Relaxed surfaces of KPCu2Se4 (P3121)

Miller indices refer to the conventional cell with roughly a = 6.5 Å, c = 16.3 Å. A slab's termination, or an adsorbate's site, needn't be the most stable one. Unless it was free, the lattice is the bulk crystal's, which may come from another functional.

A (10-14) slab (24 Cu, 12 K, 12 P and 48 Se atoms), relaxed in r2SCAN+rVV10:
96
Lattice="6.3216 0 0 0 27.0485 0 0 0 29.2129" pbc="T T F"
Se 1.433 1.155 7.873
Se 0.446 20.934 8.344
Se 3.294 18.662 8.37
Se 1.238 12.495 8.643
Se 1.312 8.852 8.966
Se 4.312 10.871 9.136
K 1.864 15.647 9.127
Cu 4.815 20.369 9.444
K 3.047 6.089 9.628
P 1.745 19.731 9.611
Se 4.568 1.345 9.676
P 2.111 10.766 9.691
P 2.267 1.393 9.782
K 1.746 23.83 9.811
Cu 5.586 12.604 9.963
Cu 5.613 9.173 10.12
Cu 4.562 17.969 10.254
Cu 5.581 3.197 10.576
Se 1.574 3.411 10.693
Cu 5.563 26.53 10.705
Se 0.498 18.21 10.785
Se 3.083 20.991 10.93
Se 4.942 24.215 10.873
Se 1.582 26.766 11.143
Se 6.288 14.184 11.526
Se 4.452 8.139 11.849
Se 3.435 16.571 11.786
Se 1.635 10.846 11.894
Se 4.535 4.489 12.209
Se 1.294 6.578 12.586
K 4.783 11.24 12.734
Cu 2.325 8.751 12.832
Cu 2.221 4.342 12.865
P 5.421 6.409 12.949
P 4.889 15.286 12.943
Cu 1.554 17.663 12.888
P 5.538 24.17 12.989
K 6.249 1.765 13.125
Cu 1.449 12.995 13.058
Cu 2.516 21.841 13.218
K 4.845 19.301 13.309
Se 1.43 23.991 13.3
Cu 2.447 26.221 13.285
Se 4.764 26.095 13.84
Se 3.527 13.909 14.094
Se 1.679 19.753 14.093
Se 4.691 22.372 14.082
Se 6.256 16.49 14.236
Se 3.095 9.688 14.977
Se 1.53 3.805 15.131
Se 4.84 6.425 15.119
Se 0.366 12.269 15.119
Se 1.603 0.082 15.373
Se 4.591 2.187 15.912
K 1.684 6.877 15.904
Cu 5.608 27.005 15.928
Cu 5.677 4.336 15.995
K 3.088 24.413 16.088
P 2.378 2.008 16.224
Cu 4.61 13.183 16.155
Cu 4.715 8.515 16.325
P 1.728 10.892 16.27
P 2.26 19.768 16.264
Cu 5.381 21.836 16.348
Cu 5.486 17.426 16.381
K 1.623 14.938 16.479
Se 4.455 19.599 16.627
Se 1.374 21.689 17.004
Se 4.795 15.331 17.319
Se 0.275 9.607 17.427
Se 1.291 18.039 17.364
Se 3.127 11.993 17.687
Se 4.743 26.46 18.07
Se 1.782 1.962 18.34
Se 6.244 5.186 18.283
Se 3.658 7.967 18.428
Se 4.734 22.766 18.52
Cu 2.403 26.696 18.508
Cu 2.421 22.981 18.636
Cu 1.401 8.209 18.959
Cu 2.452 17.005 19.093
Cu 2.425 13.574 19.25
K 4.907 2.348 19.402
P 5.428 24.784 19.431
P 5.272 15.411 19.522
Se 1.407 24.832 19.536
P 4.906 6.446 19.602
K 6.208 20.088 19.585
Cu 1.655 5.809 19.769
K 5.025 10.531 20.086
Se 1.151 15.306 20.077
Se 4.473 17.325 20.247
Se 4.399 13.682 20.57
Se 0.133 7.516 20.843
Se 3.606 5.244 20.869
Se 4.593 25.023 21.34

A (10-11) slab (24 Cu, 12 K, 12 P and 48 Se atoms), relaxed in r2SCAN+rVV10 with the first 30 atoms held:
96
Lattice="12.6431 0 0 3.1608 16.7943 0 0 0 25.9112" pbc="T T F"
Cu 2.313 10.311 11.222
Cu 8.634 10.311 11.222
Cu 4.736 15.725 11.756
Cu 11.058 15.725 11.756
Se 4.832 13.249 11.881
Se 11.154 13.249 11.881
Se 3.581 0.283 12.082
Se 9.902 0.283 12.082
Cu 5.594 4.413 12.092
Cu 11.916 4.413 12.092
K 8.011 14.056 12.271
K 14.332 14.056 12.271
Se 1.424 5.411 12.534
Se 7.746 5.411 12.534
K 6.104 8.222 12.956
K 12.426 8.222 12.956
Se 7.746 11.032 13.377
Se 14.068 11.032 13.377
K 1.689 2.388 13.64
K 8.011 2.388 13.64
Cu 5.594 12.031 13.819
Cu 11.916 12.031 13.819
Se 3.581 16.161 13.829
Se 9.902 16.161 13.829
Se 4.832 3.194 14.03
Se 11.154 3.194 14.03
Cu 4.736 0.719 14.155
Cu 11.058 0.719 14.155
Cu 2.313 6.133 14.69
Cu 8.634 6.133 14.69
K 3.084 10.091 7.705
Se 4.623 12.944 8.25
Se 10.926 12.933 8.243
K 5.014 4.025 8.341
K 11.314 4.063 8.34
Se 3.584 1.037 8.601
Se 9.903 1.044 8.602
Se 1.883 4.777 8.882
Se 8.191 4.78 8.886
Cu 2.629 13.719 9.295
Cu 8.936 13.691 9.295
Cu 1.996 2.447 9.592
Cu 8.327 2.469 9.595
Se 7.636 11.795 9.634
Se 13.932 11.859 9.71
Se 3.274 15.905 9.774
Se 9.586 15.882 9.774
Cu 5.669 8.037 10.019
Cu 11.93 8.049 9.996
Se 1.595 8.205 10.015
Se 7.966 8.211 9.973
P 5.445 12.062 10.083
P 11.687 12.058 10.064
P 4.925 0.681 10.314
P 11.24 0.692 10.314
P 2.316 6.123 10.573
P 8.62 6.143 10.572
Se 4.585 10.019 10.585
Se 10.906 10.028 10.626
Se 6.284 2.422 10.785
Se 12.602 2.434 10.779
Se 4.565 6.166 10.832
Se 10.869 6.168 10.842
Se 4.563 10.275 15.075
Se 10.868 10.275 15.066
Se 6.292 14.016 15.122
Se 12.607 14.018 15.125
Se 4.584 6.423 15.324
Se 10.905 6.414 15.283
P 2.314 10.319 15.338
P 8.619 10.298 15.339
P 4.924 15.753 15.594
P 11.244 15.762 15.599
P 5.443 4.382 15.829
P 11.686 4.386 15.848
Se 1.592 8.239 15.894
Se 7.963 8.231 15.936
Cu 5.666 8.407 15.893
Cu 11.927 8.395 15.916
Se 3.271 0.544 16.137
Se 9.581 0.564 16.137
Se 1.287 4.588 16.204
Se 7.634 4.651 16.278
Cu 8.333 13.96 16.319
Cu 14.64 13.985 16.32
Cu 2.627 2.728 16.616
Cu 8.933 2.753 16.617
Se 8.193 11.655 17.031
Se 14.527 11.66 17.035
Se 3.586 15.398 17.307
Se 9.902 15.397 17.306
K 5.018 12.412 17.565
K 11.317 12.385 17.565
Se 4.624 3.501 17.663
Se 10.926 3.511 17.67
K 3.085 6.357 18.206

A (10-10) slab (12 Cu, 6 K, 6 P and 24 Se atoms), relaxed in r2SCAN+rVV10:
48
Lattice="6.3216 0 0 0 15.8769 0 0 0 27.3432" pbc="T T F"
K 4.928 5.106 7.879
Se 1.694 9.563 7.982
Se 1.839 5.969 8.166
Cu 5.984 8.63 8.303
Se 3.485 2.328 9.154
P 2.25 7.843 9.268
Cu 1.942 4.027 9.577
Se 4.444 8.026 9.815
Se 1.376 13.586 10.505
Se 6.203 4.357 10.668
K 6.14 10.73 10.813
Se 6.318 0.908 10.881
P 4.81 2.575 10.892
Cu 5.663 14.592 11.245
Cu 5.62 6.604 11.363
Se 1.355 7.858 11.355
Se 4.348 12.996 12.271
P 2.114 13.306 12.54
Se 3.481 2.722 12.717
Cu 1.394 1.434 12.78
Cu 2.217 9.225 13.191
K 1.613 5.252 13.321
Se 4.771 6.108 13.522
Se 4.528 9.653 13.667
Se 1.368 11.516 13.676
Se 1.61 15.061 13.822
K 4.774 0.041 14.022
Cu 5.377 11.944 14.152
Se 0.321 2.57 14.627
Cu 4.555 3.858 14.563
P 5.275 7.863 14.803
Se 1.187 8.174 15.072
Se 4.515 13.311 15.989
Cu 2.459 14.565 15.98
Cu 2.502 6.577 16.098
P 1.649 2.717 16.451
Se 3.157 4.384 16.463
K 2.979 10.439 16.53
Se 3.042 0.935 16.676
Se 4.537 7.583 16.838
Se 1.283 13.143 17.529
Cu 5.103 1.265 17.766
P 5.411 13.326 18.075
Se 0.324 2.965 18.19
Cu 2.823 12.539 19.04
Se 5 15.2 19.178
Se 4.855 11.606 19.361
K 1.768 0.186 19.464

A (01-12) slab (18 Cu, 9 K, 9 P and 36 Se atoms), relaxed in r2SCAN+rVV10:
72
Lattice="6.3216 0 0 0 19.2863 0 0 0 29.6829" pbc="T T F"
Se 1.481 14.073 8.138
Se 1.772 9.651 8.607
Cu 5.701 14.646 8.615
Se 0.417 1.059 8.897
Se 3.153 3.405 9.034
K 4.694 17.876 9.525
Cu 0.033 8.387 9.61
Cu 4.95 2.176 9.938
P 2.012 14.985 10.105
Se 1.528 17.124 10.112
P 1.802 2.142 10.187
K 6.112 11.753 10.188
Se 4.218 14.508 10.26
Se 1.684 6.625 10.401
P 2.337 8.768 10.531
K 4.757 5.707 10.804
Se 4.563 9.041 10.914
Se 3.176 0.805 11.407
Se 0.448 3.286 11.646
Se 1.27 14.038 12.001
Cu 2.34 17.863 12.236
Cu 1.546 5.299 12.441
Se 1.474 9.821 12.355
Cu 5.347 14.757 12.387
Cu 4.725 2.298 12.502
Se 4.522 16.976 12.777
Cu 5.675 8.843 13.013
Cu 2.236 11.994 13.075
Se 4.56 12.595 13.175
Se 3.541 4.197 13.449
Se 0.026 6.628 13.732
K 1.69 1.685 14.232
Se 1.248 17.704 14.417
Se 4.83 0.92 14.589
P 5.355 18.042 14.566
P 4.947 5.286 14.841
K 2.809 14.93 14.841
Se 4.83 9.653 15.094
P 5.355 11.817 15.117
Se 1.248 12.156 15.266
K 1.69 8.888 15.451
Se 0.026 3.945 15.95
Se 3.541 6.376 16.233
Se 4.56 17.264 16.508
Cu 2.236 17.865 16.607
Cu 5.675 1.73 16.67
Se 4.522 12.883 16.906
Cu 1.546 5.274 17.242
Cu 4.725 8.275 17.181
Se 1.474 0.751 17.328
Cu 5.347 15.102 17.295
Cu 2.34 11.997 17.447
Se 1.27 15.821 17.682
Se 0.448 7.286 18.037
Se 3.176 9.768 18.276
Se 4.563 1.532 18.768
K 4.757 4.866 18.879
P 2.337 1.805 19.152
Se 1.684 3.948 19.282
Se 4.218 15.352 19.423
P 1.802 8.43 19.495
K 6.112 18.106 19.495
Se 1.528 12.735 19.57
P 2.012 14.874 19.578
Cu 4.95 8.397 19.745
Cu 0.033 2.186 20.073
K 4.694 11.983 20.158
Se 3.153 7.167 20.649
Se 0.417 9.514 20.786
Se 1.772 0.922 21.076
Cu 5.701 15.213 21.068
Se 1.481 15.787 21.545

A (0001) slab (12 Cu, 6 K, 6 P and 24 Se atoms), relaxed in r2SCAN+rVV10 with the first 22 atoms held:
48
Lattice="6.3216 0 0 0 10.9493 0 0 0 31.4369" pbc="T T F"
Se 3.187 0.12 12.183
Se 0.026 5.595 12.183
K 1.689 2.925 13.072
K 4.85 8.4 13.072
Se 4.832 2.82 13.962
Se 1.671 8.295 13.962
Cu 5.594 5.049 14.482
Cu 2.434 10.524 14.482
Se 1.424 4.957 15.57
Se 4.585 10.432 15.57
P 5.419 1.563 15.718
P 2.258 7.038 15.718
Se 1.317 1.245 15.867
Se 4.477 6.72 15.867
Cu 2.313 3.154 16.955
Cu 5.473 8.629 16.955
Se 4.624 2.7 17.475
Se 1.463 8.174 17.475
K 2.944 0 18.365
K 6.104 5.475 18.365
Se 1.463 2.775 19.254
Se 4.624 8.249 19.254
K 1.617 8.053 7.85
Se 6.313 5.327 8.636
Se 3.18 10.876 8.668
Cu 1.422 3.826 9.797
Cu 4.554 9.362 9.859
Se 0.341 1.742 10.15
Se 3.557 7.224 10.252
P 1.81 0.061 10.397
P 4.985 5.462 10.39
Se 3.644 3.661 10.512
Se 0.459 9.189 10.595
Cu 4.786 1.874 11.684
Cu 1.604 7.347 11.693
Cu 5.471 2.284 19.74
Cu 2.311 7.749 19.752
Se 4.471 4.206 20.861
Se 1.317 9.595 20.948
P 2.218 3.954 21.02
P 5.401 9.343 21.07
Se 4.62 0.53 21.182
Se 1.472 6.055 21.288
Cu 2.28 0.663 21.618
Cu 5.442 6.228 21.595
Se 1.74 2.659 22.786
Se 4.727 8.158 22.765
K 4.922 2.593 23.605

A (10-11) slab (24 Cu, 12 K, 12 P and 48 Se atoms), relaxed in r2SCAN+rVV10:
96
Lattice="6.3216 0 0 0 33.5886 0 0 0 25.9112" pbc="T T F"
K 3.081 10.054 7.789
K 4.942 3.937 8.273
Se 4.531 12.93 8.313
K 1.76 20.924 8.266
Se 1.408 29.786 8.311
Se 3.484 0.997 8.6
Se 0.305 17.816 8.603
Se 1.835 4.759 8.865
Se 4.971 21.597 8.866
Cu 5.701 30.453 9.334
Cu 2.529 13.72 9.373
Cu 1.897 2.405 9.574
Cu 5.092 19.306 9.559
Se 3.174 15.911 9.746
Se 4.396 28.579 9.658
Se 1.231 11.844 9.765
Se 6.32 32.656 9.757
Se 4.752 25.034 9.92
Se 1.578 8.209 9.992
Cu 2.446 24.891 9.973
Cu 5.596 8.083 10.055
P 2.196 28.867 10.098
P 5.333 12.069 10.165
P 4.819 0.655 10.323
P 1.649 17.482 10.307
P 2.326 6.106 10.538
P 5.446 22.993 10.518
Se 1.373 26.839 10.644
Se 6.188 2.427 10.741
Se 4.587 6.124 10.738
Se 4.511 10.03 10.694
Se 3.013 19.251 10.687
Se 1.371 22.997 10.806
Cu 5.399 27.103 11.204
Cu 2.185 10.245 11.296
Cu 4.564 15.769 11.715
Cu 1.409 32.518 11.718
Se 1.673 30.048 11.938
Se 4.827 13.285 11.955
Se 3.48 0.217 12.087
Cu 5.658 4.426 12.117
Se 0.335 16.986 12.083
Cu 2.426 21.22 12.064
K 4.793 30.856 12.344
Se 1.486 5.429 12.519
K 1.645 14.051 12.454
Se 4.586 22.232 12.474
K 2.965 25.078 12.901
K 6.126 8.16 13.01
Se 1.425 11.006 13.437
Se 4.647 27.808 13.392
K 4.806 19.187 13.457
K 1.633 2.382 13.567
Cu 5.586 12.017 13.848
Se 3.496 16.252 13.828
Cu 2.497 28.812 13.794
Se 0.319 33.021 13.824
Se 4.833 3.19 13.973
Se 1.666 19.953 13.956
Cu 4.57 0.72 14.193
Cu 1.403 17.468 14.197
Cu 5.346 22.993 14.616
Cu 2.238 6.134 14.707
Se 4.532 10.241 15.105
Se 6.174 13.987 15.224
Se 1.351 23.208 15.217
Se 1.427 27.114 15.173
Se 3.027 30.811 15.17
Se 4.534 6.399 15.267
P 2.286 10.245 15.393
P 5.487 27.132 15.373
P 4.81 15.756 15.604
P 1.659 32.583 15.588
P 2.172 21.169 15.746
P 5.357 4.371 15.813
Cu 5.606 8.347 15.938
Se 4.739 25.029 15.92
Cu 2.435 25.155 15.856
Se 1.591 8.204 15.991
Se 4.392 21.394 16.146
Se 3.159 0.582 16.154
Se 0.013 17.327 16.165
Se 1.235 4.659 16.254
Cu 5.058 30.832 16.337
Cu 1.931 13.932 16.352
Cu 5.69 19.517 16.538
Cu 2.54 2.785 16.577
Se 1.81 11.641 17.046
Se 4.996 28.479 17.046
Se 3.466 15.422 17.308
Se 0.323 32.241 17.312
Se 4.569 3.452 17.6
K 4.921 12.314 17.646
Se 1.37 20.308 17.598
K 1.781 29.3 17.638
K 6.242 23.184 18.122

A (11-20) slab (24 Cu, 12 K, 12 P and 48 Se atoms), relaxed in r2SCAN+rVV10 with the first 44 atoms held:
96
Lattice="10.9493 0 0 0 15.8769 0 0 0 29.0998" pbc="T T F"
Se 4.957 2.498 11.945
Se 5.992 8.087 11.945
Se 8.174 4.403 11.984
Se 2.775 6.182 11.984
Cu 3.58 11.994 12.096
Cu 7.369 14.467 12.096
K 2.925 0 12.21
Se 8.295 0.89 12.192
Se 2.655 9.695 12.192
K 8.024 10.585 12.21
P 0 13.231 12.326
P 7.038 2.646 12.779
Cu 3.154 3.882 12.834
Cu 7.795 6.702 12.834
P 3.912 7.938 12.779
Cu 10.524 1.41 12.954
Cu 0.426 9.175 12.954
K 0 5.292 13.465
Se 10.829 11.474 13.708
Se 0.12 14.987 13.708
Se 7.237 13.082 14.102
Se 3.712 13.379 14.102
Se 6.72 2.794 14.998
Se 4.23 7.79 14.998
Se 10.432 2.498 15.106
Se 2.7 4.403 15.145
Se 8.249 6.182 15.145
Se 0.518 8.087 15.106
Cu 9.055 11.994 15.257
Cu 1.895 14.467 15.257
K 8.4 0 15.371
Se 2.82 0.89 15.353
Se 8.129 9.695 15.353
K 2.549 10.585 15.371
P 5.475 13.231 15.486
P 1.563 2.646 15.94
P 9.386 7.938 15.94
Cu 8.629 3.882 15.994
Cu 2.32 6.702 15.994
Cu 5.049 1.41 16.115
Cu 5.9 9.175 16.115
K 5.475 5.292 16.625
Se 5.355 11.474 16.869
Se 5.595 14.987 16.869
Se 7.219 12.932 7.775
Se 3.73 13.53 7.775
Se 10.361 2.514 8.706
Se 0.588 8.071 8.706
Se 2.673 0.989 8.75
Se 2.448 4.477 8.753
Se 8.501 6.108 8.753
Se 8.276 9.596 8.75
K 8.417 0.006 8.88
K 2.532 10.579 8.88
P 5.475 13.231 9.067
Cu 8.579 11.815 9.374
Cu 2.37 14.647 9.374
P 1.419 2.73 9.56
P 9.531 7.854 9.56
Cu 9.277 4.199 9.899
Cu 1.672 6.386 9.899
Cu 4.598 1.126 10.051
K 5.475 5.292 10.133
Cu 6.351 9.459 10.051
Se 5.264 11.49 10.505
Se 5.685 14.971 10.505
Se 1.75 13.002 10.907
Se 9.199 13.46 10.907
Se 1.247 2.76 11.82
Se 9.702 7.824 11.82
Se 1.825 13.138 17.291
Se 9.125 13.324 17.291
Cu 3.326 11.481 18.047
Cu 7.623 14.98 18.047
Se 1.23 2.762 18.166
Se 9.719 7.823 18.166
Se 5.044 2.412 18.311
Se 8.331 4.39 18.3
Se 2.619 6.195 18.3
Se 5.905 8.172 18.311
Cu 3.353 3.985 18.536
Cu 7.597 6.599 18.536
P 0 13.231 18.644
Cu 10.599 1.067 18.701
Cu 0.35 9.518 18.701
K 7.906 10.691 18.82
K 3.043 15.77 18.82
Se 8.331 0.932 19.283
Se 2.618 9.652 19.283
P 7.039 2.85 19.402
P 3.91 7.735 19.402
Se 10.837 11.487 19.962
Se 0.112 14.975 19.962
K 0 5.292 20.052
Se 6.686 3.5 21.351
Se 4.264 7.084 21.351

A (10-13) slab (36 Cu, 18 K, 18 P and 72 Se atoms), relaxed in r2SCAN+rVV10:
144
Lattice="6.3216 0 0 0 45.6868 0 0 0 26.9752" pbc="T T F"
K 2.882 7.37 7.857
Se 3.577 17.847 8.278
Se 0.352 40.647 8.28
P 2.215 2.613 8.415
Se 0.106 15.508 8.385
Se 3.192 38.322 8.373
Se 4.535 2.556 8.494
P 5.406 25.544 8.55
Se 1.391 25.447 8.553
Se 1.677 12.14 8.902
Cu 5.561 4.554 9.008
Se 1.56 4.721 9.09
Cu 2.422 27.463 9.058
Se 4.743 27.651 9.058
Se 4.649 34.896 9.106
K 4.938 20.773 9.311
K 1.504 35.515 9.289
K 1.737 43.58 9.275
K 4.846 12.745 9.439
Cu 1.861 16.715 9.522
P 5.003 16.795 9.546
Cu 4.971 39.488 9.514
Se 4.416 9.573 9.63
P 1.782 39.611 9.555
Cu 5.535 0.811 9.702
Cu 2.373 23.696 9.748
Se 1.111 32.295 9.659
Se 1.571 1.111 9.984
Cu 1.501 14.233 9.959
Cu 4.48 37.041 9.981
Se 4.735 23.985 10.054
Se 4.944 44.226 10.136
Se 1.816 21.41 10.166
Cu 2.267 10.435 10.343
Se 4.508 6.009 10.481
Se 4.284 30.983 10.487
Cu 5.354 33.173 10.469
Se 1.231 8.196 10.577
Se 0.094 18.17 10.603
Se 3.217 40.987 10.579
Se 1.356 28.772 10.655
Se 0.41 38.299 10.844
Se 3.628 15.502 10.851
P 5.329 8.065 10.953
P 2.086 30.871 10.987
Cu 2.195 6.047 11.09
Cu 5.345 28.92 11.069
K 6.261 3.424 11.685
K 3.14 26.282 11.726
Se 0.35 13.969 12.107
Se 3.409 36.821 12.136
Cu 2.404 0.811 12.22
Se 3.166 11.593 12.325
P 2.368 21.633 12.286
Cu 5.572 23.645 12.279
Se 6.288 34.471 12.306
P 5.517 44.451 12.252
Se 4.579 21.459 12.645
Cu 2.525 42.128 12.634
Se 1.407 44.309 12.598
Cu 5.694 19.272 12.667
Se 4.738 0.828 12.771
Se 1.58 23.69 12.814
Cu 4.691 15.074 13.019
Cu 1.447 37.957 13.045
Se 4.82 8.36 13.108
K 1.675 16.775 13.199
Se 1.611 31.183 13.157
K 4.779 39.616 13.217
Se 1.478 5.734 13.392
Se 4.631 28.592 13.409
P 1.745 12.874 13.488
P 4.822 35.718 13.488
Se 1.478 20.014 13.583
Se 4.631 42.843 13.566
K 1.675 8.973 13.776
K 4.779 31.819 13.758
Se 1.611 40.252 13.818
Se 4.82 17.388 13.867
Cu 1.447 33.478 13.93
Cu 4.691 10.674 13.956
Se 1.58 2.058 14.161
Se 4.738 24.92 14.205
Se 4.579 4.289 14.33
Cu 5.694 6.476 14.309
Cu 2.525 29.307 14.341
Se 1.407 27.126 14.378
Cu 5.572 2.103 14.696
P 2.368 4.116 14.689
Se 3.166 14.155 14.65
P 5.517 26.984 14.723
Se 6.288 36.964 14.669
Cu 2.404 24.938 14.755
Se 3.409 34.614 14.839
Se 0.35 11.779 14.868
K 3.14 45.153 15.249
K 6.261 22.324 15.29
Cu 2.195 19.702 15.886
Cu 5.345 42.515 15.906
P 5.329 17.683 16.022
P 2.086 40.564 15.988
Se 3.628 10.246 16.124
Se 0.41 33.136 16.131
Se 1.356 42.663 16.32
Se 0.094 7.578 16.372
Se 1.231 17.552 16.398
Se 3.217 30.448 16.396
Se 4.508 19.739 16.494
Cu 5.354 38.262 16.506
Se 4.284 40.452 16.488
Cu 2.267 15.313 16.632
Se 1.816 4.338 16.809
Se 4.944 27.209 16.839
Se 4.735 1.763 16.922
Cu 1.501 11.515 17.016
Se 1.571 24.637 16.991
Cu 4.48 34.394 16.995
Cu 2.373 2.052 17.227
Se 4.416 16.175 17.345
Cu 5.535 24.937 17.273
Se 1.111 39.14 17.316
P 5.003 8.954 17.43
P 1.782 31.824 17.42
Cu 1.861 9.033 17.453
K 4.846 13.003 17.537
Cu 4.971 31.947 17.461
K 4.938 4.976 17.664
K 1.737 27.855 17.701
K 1.504 35.92 17.686
Se 1.56 21.027 17.885
Se 4.649 36.539 17.869
Se 4.743 43.784 17.917
Cu 2.422 43.972 17.917
Cu 5.561 21.194 17.968
Se 1.677 13.608 18.073
P 5.406 0.204 18.425
Se 1.391 0.301 18.422
Se 4.535 23.192 18.481
Se 0.106 10.24 18.59
P 2.215 23.136 18.56
Se 3.192 33.113 18.602
Se 3.577 7.901 18.697
Se 0.352 30.788 18.695
K 2.882 18.378 19.118

A (10-13) slab (36 Cu, 18 K, 18 P and 72 Se atoms), relaxed in r2SCAN+rVV10:
144
Lattice="6.3216 0 0 0 45.6868 0 0 0 26.9752" pbc="T T F"
K 2.883 7.362 7.828
Se 3.598 17.846 8.291
Se 0.359 40.641 8.27
P 2.2 2.611 8.388
Se 0.116 15.507 8.405
Se 3.199 38.304 8.375
Se 4.516 2.548 8.481
Se 1.388 25.44 8.563
P 5.407 25.535 8.587
Se 1.714 12.154 8.892
Cu 5.545 4.55 8.978
Se 1.545 4.724 9.056
Cu 2.41 27.459 9.09
Se 4.731 27.647 9.068
Se 4.698 34.913 9.066
K 4.941 20.772 9.338
K 1.554 35.478 9.344
K 1.74 43.575 9.252
K 4.874 12.733 9.479
Cu 1.871 16.731 9.52
Cu 4.965 39.511 9.506
P 1.782 39.595 9.545
Se 4.397 9.567 9.611
P 5.016 16.795 9.571
Se 1.088 32.264 9.647
Cu 5.509 0.8 9.696
Cu 2.368 23.7 9.779
Se 1.55 1.106 9.957
Cu 1.514 14.234 9.956
Cu 4.525 37.044 9.978
Se 4.735 23.983 10.093
Se 4.941 44.206 10.118
Se 1.819 21.412 10.196
Cu 2.251 10.442 10.355
Se 4.497 6.004 10.46
Se 1.219 8.199 10.541
Se 4.268 30.983 10.492
Cu 5.338 33.18 10.454
Se 0.105 18.171 10.631
Se 3.211 40.975 10.576
Se 1.348 28.754 10.696
Se 0.403 38.291 10.836
P 5.322 8.057 10.923
Se 3.63 15.511 10.871
P 2.072 30.865 10.993
Cu 2.182 6.048 11.06
Cu 5.335 28.925 11.073
K 6.26 3.423 11.654
K 3.147 26.279 11.754
Se 0.368 13.995 12.113
Se 3.423 36.822 12.124
Cu 2.405 0.802 12.18
P 5.516 44.438 12.231
Se 3.163 11.588 12.322
P 2.37 21.634 12.316
Cu 5.577 23.645 12.318
Se 6.274 34.449 12.314
Cu 2.513 42.122 12.629
Se 1.408 44.302 12.574
Se 4.737 0.819 12.741
Cu 5.697 19.274 12.696
Se 4.581 21.458 12.674
Se 1.586 23.691 12.848
Cu 4.695 15.075 13.03
Cu 1.44 37.943 13.03
Se 4.822 8.359 13.082
K 1.681 16.783 13.228
Se 1.604 31.194 13.165
K 4.775 39.614 13.22
Se 1.478 5.73 13.362
Se 4.628 28.597 13.423
P 1.747 12.874 13.488
P 4.824 35.718 13.488
Se 1.478 20.018 13.613
Se 4.628 42.838 13.552
K 1.681 8.965 13.747
K 4.775 31.821 13.755
Se 1.604 40.241 13.81
Cu 4.695 10.673 13.945
Se 4.822 17.389 13.893
Cu 1.44 33.492 13.945
Se 1.586 2.057 14.128
Se 4.737 24.929 14.234
Se 4.581 4.29 14.301
Cu 5.697 6.474 14.279
Cu 2.513 29.313 14.346
Se 1.408 27.133 14.401
Cu 5.577 2.103 14.657
P 2.37 4.114 14.66
Se 3.163 14.16 14.653
P 5.516 26.997 14.744
Se 6.274 36.986 14.661
Cu 2.405 24.947 14.795
Se 0.368 11.753 14.863
Se 3.423 34.614 14.851
K 3.147 45.156 15.221
K 6.26 22.325 15.321
Cu 2.182 19.7 15.915
Cu 5.335 42.51 15.902
P 2.072 40.57 15.982
Se 3.63 10.237 16.104
P 5.322 17.691 16.052
Se 0.403 33.144 16.139
Se 0.105 7.577 16.344
Se 1.348 42.681 16.279
Se 1.219 17.549 16.434
Se 3.211 30.46 16.399
Se 4.497 19.745 16.516
Cu 5.338 38.255 16.521
Se 4.268 40.452 16.484
Cu 2.251 15.306 16.62
Se 1.819 4.336 16.78
Se 4.735 1.765 16.882
Se 4.941 27.229 16.857
Cu 1.514 11.514 17.019
Se 1.55 24.642 17.018
Cu 4.525 34.391 16.998
Cu 2.368 2.048 17.196
Cu 5.509 24.948 17.279
Se 1.088 39.171 17.328
P 5.016 8.953 17.404
Se 4.397 16.182 17.364
P 1.782 31.84 17.43
Cu 1.871 9.017 17.455
K 4.874 13.015 17.496
Cu 4.965 31.924 17.469
K 4.941 4.976 17.637
K 1.554 35.957 17.631
K 1.74 27.86 17.724
Se 1.545 21.025 17.919
Se 4.698 36.522 17.909
Se 4.731 43.788 17.907
Cu 2.41 43.976 17.885
Cu 5.545 21.198 17.997
Se 1.714 13.594 18.083
P 5.407 0.213 18.388
Se 1.388 0.308 18.412
Se 4.516 23.2 18.494
Se 0.116 10.241 18.57
P 2.2 23.137 18.587
Se 3.199 33.131 18.6
Se 3.598 7.902 18.684
Se 0.359 30.794 18.705
K 2.883 18.386 19.147

A (01-13) slab (18 Cu, 9 K, 9 P and 36 Se atoms), relaxed in r2SCAN+rVV10 with the first 41 atoms held:
72
Lattice="6.3216 0 0 -3.1608 22.8434 0 0 0 30.3657" pbc="T T F"
Cu 1.575 6.278 12.191
Se 3.187 10.846 12.444
Cu 5.594 2.65 12.606
Se 0.42 8.341 12.672
P 2.258 16.202 12.704
Se -1.844 16.534 12.819
Se 1.671 14.078 13.094
Se 1.463 21.725 13.125
Cu -0.848 22.413 13.067
Se 1.424 1.828 13.324
K -1.472 13.383 13.66
P 1.805 9.711 13.791
K 4.85 6.039 13.922
Se 1.424 17.595 14.257
Se 1.671 5.345 14.488
Cu 2.313 19.854 14.515
Se -1.697 20.542 14.456
Se 4.477 2.889 14.763
P 2.258 3.221 14.877
Se 0.42 11.082 14.909
Cu -0.727 16.773 14.976
Se 3.187 8.577 15.137
Cu 1.575 13.145 15.39
K 6.104 0.258 15.693
Cu 4.736 10.214 15.997
Se 0.026 14.782 16.249
Cu 2.434 6.586 16.411
Se 3.581 12.277 16.477
P -0.902 20.138 16.51
Se 1.317 20.47 16.624
Se 1.463 2.817 16.93
Cu 5.473 3.506 16.872
Se -1.489 18.014 16.899
Se 4.585 5.764 17.129
K 1.689 17.32 17.465
P -1.356 13.648 17.596
K 1.689 9.976 17.727
Se -1.736 21.531 18.062
Cu 2.313 0.946 18.32
Se 4.624 1.635 18.262
Se 4.832 9.281 18.293
Se -0.049 6.963 8.582
Se 3.546 4.577 8.763
Se 1.578 20.946 9.29
Cu -0.527 21.617 9.503
Cu 1.699 5.742 9.644
P 4.921 5.838 9.893
K 1.559 9.508 9.884
K 1.709 2.139 10.046
Se 4.845 1.504 10.624
Se 1.669 16.622 10.619
P 2.12 22.238 11.037
Se 3.515 7.2 11.086
Se -2 21.735 11.145
Se -0.013 4.695 11.292
Cu -0.015 15.544 11.833
K -0.142 19.109 11.79
Cu 4.541 8.954 12.305
Cu 1.77 13.728 17.986
Se 1.347 6.727 18.473
Cu 2.32 21.239 18.531
P -0.878 7.173 18.691
Se 3.611 14.978 18.68
Se -0.021 12.578 18.955
Cu 3.134 7.694 19.552
K 3.071 4.201 19.706
P 5.353 1.1 20.352
Se 1.212 1.672 20.39
Se 1.746 21.766 20.703
Cu 3.022 0.347 20.805
Se 4.898 6.759 20.769
Se 4.385 2.182 21.945
